Relaxed point defects in Sm5Bi4Te (I4/m)

Each is one defect in a periodic cell, named by the atoms that it adds and removes. Nearby atoms may have rearranged, and its site needn't be the most stable one. Unless it was free, the lattice is the bulk crystal's, which may come from another functional.

One Te vacancy (Bi20Sm25Te4), relaxed in r2SCAN+rVV10:
49
Lattice="0 10.0595 0 -10.0595 0 0 15.0893 -15.0893 15.8947" pbc="T T T"
Sm 0 0 0.016
Bi -7.057 1.009 0.009
Sm -4.01 1.987 0.004
Bi -1.009 3.002 0.009
Sm -8.072 4.01 0.004
Sm -1.987 6.049 0.004
Bi -9.051 7.057 0.009
Sm -6.049 8.072 0.004
Bi -3.002 9.051 0.009
Sm 1.025 -3.011 3.179
Bi -6.008 -2 3.179
Sm -3.011 -1.025 3.179
Sm 3.011 1.025 3.179
Bi -4.052 2 3.179
Sm -1.025 3.011 3.179
Bi 2 4.052 3.179
Sm -5.03 5.03 3.179
Bi -2 6.008 3.179
Bi 1.009 -3.002 6.349
Bi -3.002 -1.009 6.349
Sm 0 0 6.342
Bi 3.002 1.009 6.349
Bi -1.009 3.002 6.349
Te 5.03 -5.03 6.363
Sm -1.987 -4.01 6.354
Sm 4.01 -1.987 6.354
Sm -4.01 1.987 6.354
Sm 1.987 4.01 6.354
Sm 3.042 -9.044 9.537
Bi 6.038 -8.039 9.535
Sm 9.044 -7.017 9.537
Bi 2.02 -6.038 9.535
Sm 5.03 -5.03 9.547
Bi 8.039 -4.021 9.535
Sm 1.016 -3.042 9.537
Bi 4.021 -2.02 9.535
Sm 7.017 -1.016 9.537
Te 0 0 9.496
Sm 4.014 -12.047 12.716
Bi 7.05 -11.068 12.718
Sm 10.06 -10.06 12.706
Bi 3.009 -9.051 12.718
Sm 6.046 -8.072 12.716
Bi 9.051 -7.05 12.718
Sm 12.047 -6.046 12.716
Sm 8.072 -4.014 12.716
Bi 11.068 -3.009 12.718
Te 5.03 -5.03 12.757
Te 10.06 -10.06 15.89
